Relaxed structures from a DFT study of Pt(CH3)(CO) adsorbed on Pt(111)

They can include metastable forms and reference structures, such as a clean host or a free molecule. Learned potentials proposed many of the starting structures, and made any amorphous part.

A slab (C2H3OPt77), relaxed in rev-vdW-DF2 with the first 38 atoms held:
83
Lattice="12.1874 0 0 -6.0937 10.5546 0 0 0 25" pbc="T T F"
Pt 0 0 6
Pt 4.811 0.555 6
Pt 9.622 1.111 6
Pt 2.245 1.667 6
Pt 7.056 2.222 6
Pt -0.321 2.777 6
Pt 4.49 3.333 6
Pt 9.301 3.889 6
Pt 1.924 4.444 6
Pt 6.735 5 6
Pt -0.641 5.555 6
Pt 4.169 6.111 6
Pt -3.207 6.666 6
Pt 1.604 7.222 6
Pt 6.414 7.777 6
Pt -0.962 8.333 6
Pt 3.849 8.888 6
Pt -3.528 9.444 6
Pt 1.283 9.999 6
Pt 3.207 0.37 8.283
Pt 8.018 0.926 8.283
Pt 0.641 1.481 8.283
Pt 5.452 2.037 8.283
Pt 10.263 2.592 8.283
Pt 2.886 3.148 8.283
Pt 7.697 3.703 8.283
Pt 0.321 4.259 8.283
Pt 5.132 4.814 8.283
Pt -2.245 5.37 8.283
Pt 2.566 5.925 8.283
Pt 7.377 6.481 8.283
Pt 0 7.036 8.283
Pt 4.811 7.592 8.283
Pt -2.566 8.147 8.283
Pt 2.245 8.703 8.283
Pt -5.132 9.258 8.283
Pt -0.321 9.814 8.283
Pt 4.49 10.369 8.283
Pt 1.612 0.182 10.536
Pt 11.231 1.292 10.531
Pt 8.662 2.398 10.54
Pt 1.284 2.965 10.535
Pt 6.091 3.51 10.538
Pt -1.284 4.078 10.532
Pt 3.525 4.629 10.535
Pt 8.345 5.181 10.534
Pt 0.961 5.742 10.54
Pt 5.776 6.292 10.537
Pt 3.21 7.407 10.534
Pt -4.161 7.957 10.539
Pt 5.462 9.072 10.534
Pt 6.414 0.73 10.555
Pt 3.851 1.836 10.553
Pt -1.588 6.875 10.591
Pt 0.63 8.517 10.584
Pt -1.908 9.615 10.582
Pt 2.882 10.174 10.552
Pt 0.006 0.009 12.841
Pt 4.729 0.671 12.831
Pt 9.669 1.131 12.839
Pt 2.201 1.697 12.843
Pt 7.068 2.243 12.825
Pt -0.318 2.775 12.833
Pt 4.481 3.384 12.839
Pt 9.307 3.889 12.835
Pt 1.927 4.451 12.84
Pt 6.736 5.002 12.833
Pt -0.631 5.509 12.832
Pt 4.189 6.112 12.838
Pt -3.237 6.638 12.831
Pt 1.65 7.198 12.824
Pt 6.425 7.778 12.834
Pt 3.912 8.868 12.841
Pt -3.561 9.454 12.823
Pt 1.429 10.014 12.829
Pt -0.979 8.272 12.987
Pt -0.167 10.165 14.893
C -0.962 8.326 14.955
H 6.92 1.844 15.846
O -1.243 7.681 15.899
C 6.496 0.942 16.314
H 7.257 0.445 16.935
H 5.598 1.204 16.894

A slab (C2H3OPt77), relaxed in rev-vdW-DF2 with the first 38 atoms held:
83
Lattice="12.1874 0 0 -6.0937 10.5546 0 0 0 25" pbc="T T F"
Pt 0 0 6
Pt 4.811 0.555 6
Pt 9.622 1.111 6
Pt 2.245 1.667 6
Pt 7.056 2.222 6
Pt -0.321 2.777 6
Pt 4.49 3.333 6
Pt 9.301 3.889 6
Pt 1.924 4.444 6
Pt 6.735 5 6
Pt -0.641 5.555 6
Pt 4.169 6.111 6
Pt -3.207 6.666 6
Pt 1.604 7.222 6
Pt 6.414 7.777 6
Pt -0.962 8.333 6
Pt 3.849 8.888 6
Pt -3.528 9.444 6
Pt 1.283 9.999 6
Pt 3.207 0.37 8.283
Pt 8.018 0.926 8.283
Pt 0.641 1.481 8.283
Pt 5.452 2.037 8.283
Pt 10.263 2.592 8.283
Pt 2.886 3.148 8.283
Pt 7.697 3.703 8.283
Pt 0.321 4.259 8.283
Pt 5.132 4.814 8.283
Pt -2.245 5.37 8.283
Pt 2.566 5.925 8.283
Pt 7.377 6.481 8.283
Pt 0 7.036 8.283
Pt 4.811 7.592 8.283
Pt -2.566 8.147 8.283
Pt 2.245 8.703 8.283
Pt -5.132 9.258 8.283
Pt -0.321 9.814 8.283
Pt 4.49 10.369 8.283
Pt 6.402 0.74 10.547
Pt 11.217 1.295 10.542
Pt 8.648 2.406 10.54
Pt 6.084 3.518 10.543
Pt -1.289 4.074 10.54
Pt 3.52 4.625 10.543
Pt 8.33 5.187 10.54
Pt 0.954 5.737 10.541
Pt 5.767 6.297 10.541
Pt -1.611 6.854 10.544
Pt 3.198 7.406 10.541
Pt -4.173 7.97 10.549
Pt 0.632 8.518 10.544
Pt 5.444 9.074 10.543
Pt 2.874 10.184 10.54
Pt 1.6 0.183 10.556
Pt 3.845 1.846 10.56
Pt 1.281 2.951 10.553
Pt -1.928 9.632 10.56
Pt 12.153 0.01 12.839
Pt 9.601 1.123 12.836
Pt 7.039 2.23 12.837
Pt -0.355 2.797 12.839
Pt 4.477 3.364 12.842
Pt 9.281 3.897 12.834
Pt 1.904 4.472 12.839
Pt 6.72 5.007 12.837
Pt -0.659 5.564 12.84
Pt 4.153 6.128 12.836
Pt -3.222 6.664 12.838
Pt 1.589 7.234 12.837
Pt 6.392 7.782 12.836
Pt -0.968 8.325 12.846
Pt 3.828 8.9 12.835
Pt 1.269 10.009 12.839
Pt 4.824 0.568 12.884
Pt 2.193 1.718 12.86
Pt -3.561 9.419 12.863
Pt 3.256 0.407 14.958
H 5.387 1.554 15.908
C 1.981 0.241 16.284
C 4.748 0.787 16.366
H -0.805 10.39 16.465
O 1.159 0.136 17.083
H 4.353 1.119 17.33

A slab (C2H3OPt77), relaxed in rev-vdW-DF2 with the first 38 atoms held:
83
Lattice="12.1874 0 0 -6.0937 10.5546 0 0 0 25" pbc="T T F"
Pt 0 0 6
Pt 4.811 0.555 6
Pt 9.622 1.111 6
Pt 2.245 1.667 6
Pt 7.056 2.222 6
Pt -0.321 2.777 6
Pt 4.49 3.333 6
Pt 9.301 3.889 6
Pt 1.924 4.444 6
Pt 6.735 5 6
Pt -0.641 5.555 6
Pt 4.169 6.111 6
Pt -3.207 6.666 6
Pt 1.604 7.222 6
Pt 6.414 7.777 6
Pt -0.962 8.333 6
Pt 3.849 8.888 6
Pt -3.528 9.444 6
Pt 1.283 9.999 6
Pt 3.207 0.37 8.283
Pt 8.018 0.926 8.283
Pt 0.641 1.481 8.283
Pt 5.452 2.037 8.283
Pt 10.263 2.592 8.283
Pt 2.886 3.148 8.283
Pt 7.697 3.703 8.283
Pt 0.321 4.259 8.283
Pt 5.132 4.814 8.283
Pt -2.245 5.37 8.283
Pt 2.566 5.925 8.283
Pt 7.377 6.481 8.283
Pt 0 7.036 8.283
Pt 4.811 7.592 8.283
Pt -2.566 8.147 8.283
Pt 2.245 8.703 8.283
Pt -5.132 9.258 8.283
Pt -0.321 9.814 8.283
Pt 4.49 10.369 8.283
Pt 1.613 0.174 10.543
Pt 6.429 0.733 10.544
Pt 3.858 1.843 10.54
Pt 6.106 3.506 10.544
Pt 3.537 4.617 10.539
Pt 8.352 5.17 10.546
Pt 0.97 5.728 10.543
Pt 5.787 6.282 10.54
Pt -1.593 6.839 10.544
Pt 3.218 7.397 10.54
Pt -4.157 7.949 10.541
Pt 0.654 8.51 10.541
Pt 5.464 9.062 10.542
Pt -1.913 9.62 10.54
Pt 11.233 1.288 10.556
Pt 8.673 2.402 10.561
Pt 1.282 2.95 10.552
Pt -1.278 4.063 10.56
Pt 2.902 10.183 10.55
Pt 4.832 0.542 12.835
Pt 2.287 1.649 12.839
Pt 7.063 2.207 12.846
Pt 4.518 3.326 12.838
Pt 1.965 4.442 12.838
Pt 6.76 4.99 12.839
Pt -0.607 5.561 12.842
Pt 4.198 6.1 12.834
Pt -3.183 6.655 12.839
Pt 1.631 7.212 12.836
Pt 6.442 7.762 12.836
Pt -0.938 8.324 12.836
Pt 3.876 8.864 12.836
Pt -3.501 9.428 12.836
Pt 1.299 9.982 12.839
Pt -6.057 10.528 12.839
Pt 9.634 1.059 12.863
Pt -0.245 2.768 12.862
Pt 9.308 3.903 12.884
Pt 10.252 2.64 14.959
H 8.372 3.969 16.147
H -2.29 4.942 16.106
C 11.005 1.608 16.292
C 9.451 3.969 16.354
O 11.49 0.947 17.1
H 9.657 3.691 17.392

A slab (C2H3OPt77), relaxed in rev-vdW-DF2 with the first 38 atoms held:
83
Lattice="12.1874 0 0 -6.0937 10.5546 0 0 0 25" pbc="T T F"
Pt 0 0 6
Pt 4.811 0.555 6
Pt 9.622 1.111 6
Pt 2.245 1.667 6
Pt 7.056 2.222 6
Pt -0.321 2.777 6
Pt 4.49 3.333 6
Pt 9.301 3.889 6
Pt 1.924 4.444 6
Pt 6.735 5 6
Pt -0.641 5.555 6
Pt 4.169 6.111 6
Pt -3.207 6.666 6
Pt 1.604 7.222 6
Pt 6.414 7.777 6
Pt -0.962 8.333 6
Pt 3.849 8.888 6
Pt -3.528 9.444 6
Pt 1.283 9.999 6
Pt 3.207 0.37 8.283
Pt 8.018 0.926 8.283
Pt 0.641 1.481 8.283
Pt 5.452 2.037 8.283
Pt 10.263 2.592 8.283
Pt 2.886 3.148 8.283
Pt 7.697 3.703 8.283
Pt 0.321 4.259 8.283
Pt 5.132 4.814 8.283
Pt -2.245 5.37 8.283
Pt 2.566 5.925 8.283
Pt 7.377 6.481 8.283
Pt 0 7.036 8.283
Pt 4.811 7.592 8.283
Pt -2.566 8.147 8.283
Pt 2.245 8.703 8.283
Pt -5.132 9.258 8.283
Pt -0.321 9.814 8.283
Pt 4.49 10.369 8.283
Pt 11.238 1.302 10.544
Pt 8.668 2.413 10.539
Pt 6.102 3.527 10.542
Pt -1.272 4.079 10.54
Pt 3.537 4.637 10.543
Pt 8.348 5.195 10.54
Pt 0.969 5.744 10.541
Pt 5.783 6.307 10.541
Pt -1.595 6.859 10.543
Pt 3.214 7.415 10.541
Pt -4.158 7.975 10.547
Pt 0.646 8.526 10.543
Pt 5.463 9.082 10.544
Pt 2.893 10.192 10.54
Pt 1.616 0.189 10.562
Pt 6.412 0.749 10.551
Pt 3.855 1.857 10.556
Pt 1.298 2.961 10.55
Pt -1.921 9.636 10.56
Pt 0.001 0.029 12.846
Pt 9.641 1.142 12.838
Pt 7.09 2.26 12.838
Pt -0.312 2.813 12.84
Pt 4.517 3.38 12.839
Pt 9.321 3.918 12.834
Pt 1.942 4.485 12.838
Pt 6.758 5.03 12.836
Pt -0.623 5.583 12.838
Pt 4.192 6.145 12.837
Pt -3.187 6.694 12.836
Pt 1.629 7.248 12.836
Pt 6.437 7.805 12.837
Pt -0.927 8.345 12.844
Pt 3.869 8.915 12.836
Pt 1.318 10.021 12.838
Pt 4.879 0.594 12.858
Pt 2.242 1.733 12.865
Pt -3.518 9.444 12.886
Pt 3.211 0.335 14.958
H -4.051 8.745 15.861
C 3.723 1.509 16.29
C -3.359 9.428 16.369
H -2.415 8.923 16.617
O 4.058 2.268 17.088
H -3.814 9.869 17.262
